Relaxed structures from a DFT study of these cases:
- bis(acetylacetonato)dicarbonylruthenium adsorbed on a full inhibitor layer of (dimethylamino)trimethylsilane (bound by SiMe3(NMe2) + H* → SiC3H9* + C2H7N; 2.8 per nm²) on amorphous SiO2 with 4.1 OH per nm²
- the reaction Ru(acac)2(CO)2 → Ru(acac)2(CO)* + CO (Ru(acac)2(CO)2 = bis(acetylacetonato)dicarbonylruthenium) at a full inhibitor layer of (dimethylamino)trimethylsilane (bound by SiMe3(NMe2) + H* → SiC3H9* + C2H7N; 2.8 per nm²) on amorphous SiO2 with 4.1 OH per nm²
- the reaction O-[C3H9Si]* + Ru(acac)2(CO)2 → O-Ru(acac)(CO)2* + [C3H9Si]acac (Ru(acac)2(CO)2 = bis(acetylacetonato)dicarbonylruthenium) at a full inhibitor layer of (dimethylamino)trimethylsilane (bound by SiMe3(NMe2) + H* → SiC3H9* + C2H7N; 2.8 per nm²) on amorphous SiO2 with 4.1 OH per nm²
- the reaction O-H* + Ru(acac)2(CO)2 → O-Ru(acac)(CO)2* + Hacac (Ru(acac)2(CO)2 = bis(acetylacetonato)dicarbonylruthenium) at a full inhibitor layer of (dimethylamino)trimethylsilane (bound by SiMe3(NMe2) + H* → SiC3H9* + C2H7N; 2.8 per nm²) on amorphous SiO2 with 4.1 OH per nm²
- bis(acetylacetonato)dicarbonylruthenium adsorbed on a full inhibitor layer of (dimethylamino)trimethylsilane (bound by SiMe3(NMe2) + H* → SiC3H9* + C2H7N; 2.8 per nm²), less one molecule per cell, on amorphous SiO2 with 4.1 OH per nm²
- the reaction O-H* + Ru(acac)2(CO)2 → O-Ru(acac)(CO)2* + Hacac (Ru(acac)2(CO)2 = bis(acetylacetonato)dicarbonylruthenium) at a full inhibitor layer of (dimethylamino)trimethylsilane (bound by SiMe3(NMe2) + H* → SiC3H9* + C2H7N; 2.8 per nm²), less one molecule per cell, on amorphous SiO2 with 4.1 OH per nm²
- the reaction Ru(acac)2(CO)2 → Ru(acac)2(CO)* + CO (Ru(acac)2(CO)2 = bis(acetylacetonato)dicarbonylruthenium) at a full inhibitor layer of (dimethylamino)trimethylsilane (bound by SiMe3(NMe2) + H* → SiC3H9* + C2H7N; 2.8 per nm²), less one molecule per cell, on amorphous SiO2 with 4.1 OH per nm²
- the reaction O-[C3H9Si]* + Ru(acac)2(CO)2 → O-Ru(acac)(CO)2* + [C3H9Si]acac (Ru(acac)2(CO)2 = bis(acetylacetonato)dicarbonylruthenium) at a full inhibitor layer of (dimethylamino)trimethylsilane (bound by SiMe3(NMe2) + H* → SiC3H9* + C2H7N; 2.8 per nm²), less one molecule per cell, on amorphous SiO2 with 4.1 OH per nm²

They can include metastable forms and reference structures, such as a clean host or a free molecule. Learned potentials proposed many of the starting structures, and made any amorphous part.

A slab (C20H50O65RuSi32), relaxed in r2SCAN+rVV10 with the first 34 atoms held:
168
Lattice="12.0481 0 0 -0.1842 12.0409 0 0 0 30" pbc="T T F"
H 6.495 8.504 6
H 1.397 2.37 6.221
H 5.891 4.253 6.189
H 11.44 11.547 6.236
O 0.269 11.591 6.618
O 0.771 2.226 6.933
O 8.161 3.645 7.092
H 10.633 4.226 7.212
Si 6.606 3.958 7.436
Si 6.571 8.685 7.449
Si 0.771 0.764 7.654
O 7.192 10.182 7.744
H 2.94 4.14 7.884
Si 9.444 3.98 8.027
O 5.941 2.668 8.148
O 7.549 7.546 8.092
O 5.076 8.57 8.086
O 2.237 0.405 8.21
O 6.488 5.182 8.481
O 9.145 0.083 8.704
O 11.695 0.874 8.784
O 9.067 5.368 8.81
O 3.884 10.753 8.875
O 9.703 2.679 8.951
Si 7.654 6.183 8.968
Si 7.948 10.878 9.001
Si 3.326 0.06 9.346
Si 10.2 1.178 9.301
Si 4.285 9.267 9.312
O 8.806 9.659 9.647
O 2.968 8.441 9.835
O 6.863 11.426 10.101
O 5.329 9.28 10.562
O 2.308 11.819 10.685
Si 3.002 4.304 9.328
O 2.989 5.898 9.475
O 4.466 1.168 9.662
Si 5.35 2.524 9.653
O 4.371 3.753 9.984
O 1.795 3.593 10.145
O 7.298 6.45 10.517
Si 2.832 7.027 10.589
O 6.544 2.658 10.744
O 10.34 1.105 10.908
Si 9.2 9.495 11.222
O 1.394 6.782 11.312
O 10.676 10.028 11.542
O 11.748 3.273 11.564
O 4.125 7.039 11.588
O 9.05 3.203 11.732
Si 1.316 3.316 11.669
O 9.006 7.974 11.71
Si 7.107 11.504 11.714
Si 10.452 2.38 11.917
Si 7.604 2.49 11.949
Si 7.681 7.072 11.944
Si 4.98 8.396 11.913
Si 1.998 0.293 12.129
O 7.904 0.906 12.052
O 8.183 10.383 12.097
O 1.99 1.927 12.207
O 0.301 11.862 12.364
O 6.412 7.943 12.529
O 1.735 4.57 12.642
Si 1.189 6.104 12.787
Si 11.387 10.669 12.848
O 5.885 11.281 12.754
O 4.028 9.263 12.878
O 8.009 5.944 13.042
O 2.728 11.597 13.249
O 10.679 1.893 13.429
O 7.06 2.926 13.411
O 0.238 9.441 13.417
O 11.762 6.045 13.477
O 1.943 7.208 13.72
O 10.329 11.353 13.891
Si 3.38 10.284 13.952
Si 1.164 8.501 14.368
Si 5.909 11.401 14.397
Si 10.167 0.803 14.511
Si 8.367 6.147 14.62
H 1.29 2.207 14.688
H 4.196 3.335 14.652
O 9.713 7.053 14.706
O 6.04 0.926 14.776
O 8.609 1.173 14.776
Si 7.23 2.013 14.756
H 5.031 4.889 14.787
H 6.578 7.444 14.789
Si 11.24 6.616 14.932
O 2.353 9.447 14.884
O 4.524 10.785 14.951
O 7.125 10.62 15.076
O 7.112 6.869 15.348
H 1.02 11.405 15.268
C 4.492 4.122 15.351
O 8.79 4.791 15.383
O 0.124 7.849 15.424
H 9.597 9.541 15.498
C 1.225 2.474 15.746
H 3.58 4.578 15.746
H 0.735 3.447 15.816
H 8.115 4.182 15.755
O 10.873 0.984 15.929
O 7.022 2.974 16.045
H 2.243 2.581 16.122
O 11.347 5.498 16.133
H 10.551 4.929 16.183
C 0.999 11.57 16.344
C 9.261 9.514 16.534
Si 0.316 1.129 16.645
Si 5.55 3.489 16.745
Si 7.6 10.327 16.659
H 2.036 11.578 16.686
H 0.493 10.716 16.804
H 9.25 8.472 16.85
H 4.67 1.179 16.958
H 6.088 8.362 16.986
H 10.006 10.04 17.134
H 8.8 0.472 17.317
H 6.518 5.664 17.429
H 7.044 0.505 17.534
H 2.741 9.256 17.495
C 6.259 9.321 17.475
H 5.321 9.882 17.469
C 4.817 2.027 17.63
C 7.75 11.921 17.616
C 5.967 4.86 17.921
H 3.853 2.304 18.056
O 1.313 7.146 18.116
C 1.26 4.481 18.254
H 5.033 5.283 18.301
Ru 11.946 5.674 18.273
H 8.372 2.973 18.427
O 2.22 3.841 18.395
O 10.405 4.351 18.37
C 0.054 1.374 18.465
H 5.461 1.71 18.454
H 6.511 9.117 18.519
C 2.396 9.166 18.527
O 10.475 7.102 18.602
C 1.153 8.322 18.564
H 11.65 2.335 18.7
H 7.867 11.666 18.675
H 11.456 0.577 18.846
H 6.548 4.515 18.777
H 2.236 10.162 18.937
H 1.009 1.316 18.993
C 10.758 8.245 19.092
H 3.187 8.66 19.086
C -0.036 8.861 19.079
H 8.686 8.743 19.228
C 8.833 2.956 19.412
C 9.933 3.976 19.49
H 0.022 9.859 19.495
H 9.265 1.962 19.558
C 9.611 8.948 19.764
H 9.771 10.022 19.848
H 8.082 3.108 20.188
O 0.158 5.867 20.249
C 10.387 4.384 20.753
H 9.5 8.535 20.771
C 11.433 5.26 21.063
H 9.858 3.964 21.598
C 11.737 5.557 22.505
H 0.697 5.211 22.738
H 11.727 6.637 22.661
H 11.029 5.084 23.182

A slab (C21H50O66RuSi32), relaxed in r2SCAN+rVV10 with the first 34 atoms held:
170
Lattice="12.0481 0 0 -0.1842 12.0409 0 0 0 30" pbc="T T F"
H 6.495 8.504 6
H 1.397 2.37 6.221
H 5.891 4.253 6.189
H 11.44 11.547 6.236
O 0.269 11.591 6.618
O 0.771 2.226 6.933
O 8.161 3.645 7.092
H 10.633 4.226 7.212
Si 6.606 3.958 7.436
Si 6.571 8.685 7.449
Si 0.771 0.764 7.654
O 7.192 10.182 7.744
H 2.94 4.14 7.884
Si 9.444 3.98 8.027
O 5.941 2.668 8.148
O 7.549 7.546 8.092
O 5.076 8.57 8.086
O 2.237 0.405 8.21
O 6.488 5.182 8.481
O 9.145 0.083 8.704
O 11.695 0.874 8.784
O 9.067 5.368 8.81
O 3.884 10.753 8.875
O 9.703 2.679 8.951
Si 7.654 6.183 8.968
Si 7.948 10.878 9.001
Si 3.326 0.06 9.346
Si 10.2 1.178 9.301
Si 4.285 9.267 9.312
O 8.806 9.659 9.647
O 2.968 8.441 9.835
O 6.863 11.426 10.101
O 5.329 9.28 10.562
O 2.308 11.819 10.685
Si 3.016 4.279 9.328
O 3.021 5.875 9.463
O 4.475 1.159 9.663
Si 5.37 2.51 9.664
O 4.38 3.733 9.999
O 1.798 3.555 10.125
O 7.29 6.47 10.506
Si 2.858 7.018 10.559
O 6.566 2.632 10.76
O 10.35 1.089 10.908
O 1.397 6.797 11.235
Si 9.187 9.479 11.221
O 10.664 10.027 11.52
O 11.759 3.236 11.608
O 4.131 7.031 11.578
Si 1.33 3.296 11.657
O 9.013 7.958 11.718
Si 7.095 11.485 11.721
O 9.068 3.163 11.842
Si 7.67 7.075 11.945
Si 4.986 8.39 11.918
O 7.94 0.869 12.048
Si 10.476 2.321 11.955
Si 7.596 2.441 11.999
Si 1.998 0.276 12.135
O 8.151 10.344 12.096
O 1.992 1.914 12.229
O 0.306 11.831 12.383
O 6.415 7.948 12.521
O 1.773 4.588 12.569
Si 1.203 6.118 12.696
Si 11.362 10.647 12.839
O 5.867 11.316 12.764
O 4.016 9.237 12.889
O 7.986 5.898 12.98
O 2.747 11.584 13.236
O 11.767 6.053 13.335
O 7.044 2.871 13.448
O 0.175 9.401 13.429
O 10.694 1.832 13.476
O 1.948 7.214 13.657
H 9.273 3.785 13.81
H 4.256 5.296 13.782
O 10.278 11.309 13.862
Si 3.375 10.27 13.953
H 4.817 3.666 14.142
Si 1.138 8.473 14.345
Si 5.901 11.426 14.416
Si 10.104 0.732 14.528
C 4.763 4.68 14.535
Si 8.558 5.756 14.487
O 9.304 4.303 14.624
H 5.763 5.075 14.671
O 9.748 6.849 14.723
O 8.575 1.161 14.8
O 6.019 0.928 14.85
Si 7.196 2.056 14.888
Si 11.301 6.471 14.861
O 2.289 9.474 14.877
H 2.507 2.953 14.957
H 1.449 4.354 15.046
O 7.134 10.628 15.043
O 4.519 10.765 14.96
H 1.41 1.032 15.058
H 9.452 8.882 15.339
O 0.145 7.734 15.397
O 7.4 6.055 15.533
C 2.179 3.772 15.6
H 10.945 4.535 15.741
H 3.705 7.203 15.81
O 11.539 5.278 15.935
H 1.519 11.524 15.854
C 1.541 0.549 16.028
O 10.807 0.792 15.963
Si 3.683 4.772 16.009
O 7.011 3.038 16.103
H 6.261 7.964 16.276
C 9.333 9.384 16.293
H 10.031 10.221 16.324
H 7.347 5.587 16.406
H 2.448 0.96 16.468
H 1.659 3.35 16.455
Si 7.611 10.016 16.517
C 3.453 6.512 16.617
H 2.43 6.726 16.936
Si -0.003 0.77 17.041
C 6.356 8.747 17.028
H 9.615 8.682 17.083
H 5.375 9.209 17.168
H 3.929 11.311 17.312
H 8.586 0.107 17.443
H 11.885 3.245 17.418
O 4.345 3.846 17.384
H 9.565 6.215 17.539
H 4.128 6.713 17.451
H 11.846 10.42 17.766
C 7.727 11.363 17.794
O 5.537 1.369 17.872
O 7.154 5.119 17.905
C 11.917 2.342 18.028
H 6.642 8.264 17.966
H 6.773 11.821 18.042
Ru 6.473 3.203 18.058
H 1.852 4.81 18.177
C 11.664 11.39 18.233
C 4.381 1.125 18.294
C 3.49 3.434 18.348
H 9.712 4.647 18.3
C 3.793 11.727 18.313
C 9.389 5.676 18.474
H 11.001 2.303 18.617
H 2.762 11.589 18.627
H 0.698 2.438 18.728
H 8.158 10.945 18.71
H 10.661 11.376 18.664
C 3.494 2.136 18.77
C 7.966 2.486 18.769
C 7.928 5.72 18.79
C 2.563 4.441 18.92
H 4.463 11.177 18.98
H 0.323 11.501 19.061
O 8.875 2.043 19.319
H 3.16 5.29 19.264
H 10.004 6.123 19.254
H 2.718 1.833 19.46
O 5.118 6.083 19.623
C 5.952 3.429 19.834
H 2.005 4.018 19.752
C 7.453 6.423 19.86
C 6.059 6.656 20.171
H 8.185 6.93 20.477
O 5.716 3.468 20.956
H 6.336 8.612 21.046
C 5.793 7.686 21.248
H 4.726 7.883 21.316
H 6.152 7.309 22.209

A slab (C13H34O64RuSi31), relaxed in r2SCAN+rVV10 with the first 34 atoms held:
143
Lattice="12.0481 0 0 -0.1842 12.0409 0 0 0 30" pbc="T T F"
H 6.495 8.504 6
H 1.397 2.37 6.221
H 5.891 4.253 6.189
H 11.44 11.547 6.235
O 0.269 11.591 6.618
O 0.771 2.226 6.933
O 8.161 3.645 7.092
H 10.633 4.226 7.212
Si 6.606 3.958 7.436
Si 6.571 8.685 7.449
Si 0.771 0.764 7.654
O 7.192 10.182 7.744
H 2.94 4.14 7.884
Si 9.444 3.98 8.027
O 5.941 2.668 8.148
O 7.549 7.546 8.092
O 5.076 8.57 8.086
O 2.237 0.405 8.21
O 6.488 5.182 8.481
O 9.145 0.083 8.704
O 11.695 0.874 8.784
O 9.067 5.368 8.81
O 3.884 10.753 8.875
O 9.703 2.679 8.951
Si 7.654 6.183 8.968
Si 7.948 10.878 9.001
Si 3.326 0.06 9.346
Si 10.2 1.178 9.301
Si 4.285 9.267 9.312
O 8.806 9.659 9.647
O 2.968 8.441 9.835
O 6.863 11.426 10.101
O 5.329 9.28 10.562
O 2.308 11.819 10.685
Si 3.023 4.307 9.328
O 3.041 5.901 9.459
O 4.472 1.163 9.665
Si 5.363 2.515 9.659
O 4.382 3.742 9.993
O 1.807 3.624 10.155
O 7.316 6.455 10.523
Si 2.859 7.023 10.576
O 6.56 2.645 10.756
O 10.319 1.063 10.904
Si 9.192 9.482 11.223
O 1.408 6.778 11.264
O 11.734 3.238 11.517
O 10.667 10.023 11.526
O 4.131 7.041 11.593
Si 1.298 3.32 11.662
O 9.008 7.968 11.732
Si 7.1 11.487 11.711
O 9.072 3.164 11.806
Si 10.478 2.316 11.915
Si 4.977 8.405 11.925
Si 7.595 2.46 11.984
Si 7.669 7.082 11.97
Si 1.973 0.29 12.121
O 7.901 0.883 12.072
O 8.176 10.372 12.098
O 1.966 1.928 12.202
O 0.275 11.856 12.329
O 6.412 7.97 12.52
O 1.648 4.579 12.658
Si 1.132 6.137 12.732
O 5.854 11.266 12.72
Si 11.381 10.653 12.831
O 3.995 9.257 12.884
O 7.972 5.953 13.061
O 11.657 6.19 13.296
O 2.681 11.588 13.252
O 10.747 1.844 13.423
O 7.085 2.922 13.444
O 0.231 9.429 13.394
H 9.386 3.887 13.591
O 1.9 7.195 13.714
O 10.342 11.316 13.904
Si 3.342 10.277 13.956
H 3.781 1.963 14.326
Si 1.117 8.485 14.368
Si 5.893 11.406 14.358
Si 10.226 0.771 14.525
O 9.403 4.263 14.481
Si 8.554 5.664 14.55
O 6.13 0.915 14.743
O 8.68 1.151 14.804
Si 7.299 2.042 14.827
H 2.361 2.886 14.842
Si 11.257 6.502 14.878
O 9.667 6.809 14.923
O 2.291 9.464 14.898
O 4.498 10.818 14.929
O 7.098 10.583 15.032
C 3.119 2.178 15.169
O 0.054 7.811 15.395
H 2.666 1.234 15.464
H 11.215 4.466 15.664
O 7.421 5.602 15.683
O 11.72 5.273 15.827
O 11.031 0.934 15.892
H 7.193 4.669 15.924
H 3.229 4.689 15.98
O 7.113 2.955 16.111
H 9.326 8.886 16.068
H 1.51 11.606 16.228
C 3.967 2.72 16.269
H 9.927 10.505 16.413
C 3.948 4.092 16.525
Si 7.451 10.309 16.624
C 9.21 9.749 16.728
H 1.081 2.923 16.766
H 6.489 8.07 16.757
O 4.68 1.865 16.89
H 4.198 6.738 16.869
H 0.401 10.534 17.07
C 0.899 11.506 17.126
H 8.061 0.627 17.211
H 5.266 9.285 17.168
Si 11.88 0.83 17.306
C 6.316 9.009 17.289
H 6.289 0.162 17.384
C 4.721 4.755 17.469
C 0.587 2.496 17.637
C 7.156 11.937 17.586
H 9.466 9.424 17.74
C 4.41 6.186 17.783
Ru 6.347 2.387 17.96
H 11.869 3.207 17.957
H 1.579 11.479 17.981
O 5.698 4.28 18.154
H 5.238 6.648 18.312
H 1.328 2.432 18.439
H 3.516 6.225 18.411
H 6.505 8.828 18.35
H 10.121 11.461 18.633
H 7.315 11.758 18.65
C 10.745 0.413 18.722
H 9.942 1.142 18.823
C 7.904 2.918 18.842
O 8.824 3.332 19.383
C 5.575 1.888 19.569
H 11.319 0.44 19.653
O 5.089 1.561 20.554
